Relaxed surfaces of CsIr2Ge2 (I4/mmm)

Miller indices refer to the conventional cell with roughly a = 4.1 Å, c = 14.7 Å. A slab's termination, or an adsorbate's site, needn't be the most stable one. Unless it was free, the lattice is the bulk crystal's, which may come from another functional.

A (001) slab with H added as an adsorbate (2 Cs, 4 Ge, 1 H and 4 Ir atoms), relaxed in RPBE with the first 7 atoms held:
11
Lattice="5.9345 0 0 0 5.9345 0 0 0 23.9819" pbc="T T F"
Cs 0 0 7.294
Ge 2.967 0 9.434
Ge 0 2.967 9.399
Ir 1.477 1.484 10.741
Ir 4.457 1.484 10.741
Ir 1.477 4.451 10.741
Ir 4.457 4.451 10.741
Ge 0 0 11.968
Ge 2.967 2.967 12.085
H 0 5.934 13.584
Cs 0 2.97 14.177

A (001) slab with H added as an adsorbate (2 Cs, 4 Ge, 1 H and 4 Ir atoms), relaxed in RPBE with the first 7 atoms held:
11
Lattice="5.9345 0 0 0 5.9345 0 0 0 23.9819" pbc="T T F"
Cs 0 0 7.294
Ge 2.967 0 9.434
Ge 0 2.967 9.399
Ir 1.477 1.484 10.741
Ir 4.457 1.484 10.741
Ir 1.477 4.451 10.741
Ir 4.457 4.451 10.741
H 2.967 1.067 11.641
Ge 0 5.917 12.101
Ge 2.967 3.122 12.161
Cs 0 2.952 14.238

A (001) slab with CO added as an adsorbate (1 C, 2 Cs, 4 Ge, 4 Ir and 1 O atoms), relaxed in RPBE with the first 7 atoms held:
12
Lattice="5.9345 0 0 0 5.9345 0 0 0 23.9819" pbc="T T F"
Cs 0 0 7.294
Ge 2.967 0 9.434
Ge 0 2.967 9.399
Ir 1.477 1.484 10.741
Ir 4.457 1.484 10.741
Ir 1.477 4.451 10.741
Ir 4.457 4.451 10.741
C 4.114 0 12.122
Ge 2.887 2.967 12.146
Ge 0.567 0 12.373
O 3.714 0 13.274
Cs 5.682 2.967 14.294

A (001) slab with CO added as an adsorbate (1 C, 2 Cs, 4 Ge, 4 Ir and 1 O atoms), relaxed in RPBE with the first 7 atoms held:
12
Lattice="5.9345 0 0 0 5.9345 0 0 0 23.9819" pbc="T T F"
Cs 0 0 7.294
Ge 2.967 0 9.434
Ge 0 2.967 9.399
Ir 1.477 1.484 10.741
Ir 4.457 1.484 10.741
Ir 1.477 4.451 10.741
Ir 4.457 4.451 10.741
Ge 2.96 2.971 11.999
Ge 0.009 5.931 12.058
Cs 5.811 2.927 14.269
C 1.896 5.538 14.972
O 2.544 0.527 15.21

A (001) slab (2 Cs, 4 Ge and 4 Ir atoms), relaxed in RPBE with the first 7 atoms held:
10
Lattice="5.9345 0 0 0 5.9345 0 0 0 23.9819" pbc="T T F"
Cs 0 0 7.294
Ge 2.967 0 9.434
Ge 0 2.967 9.399
Ir 1.477 1.484 10.741
Ir 4.457 1.484 10.741
Ir 1.477 4.451 10.741
Ir 4.457 4.451 10.741
Ge 2.967 2.967 12.021
Ge 0 0 12.062
Cs 5.934 2.967 14.161
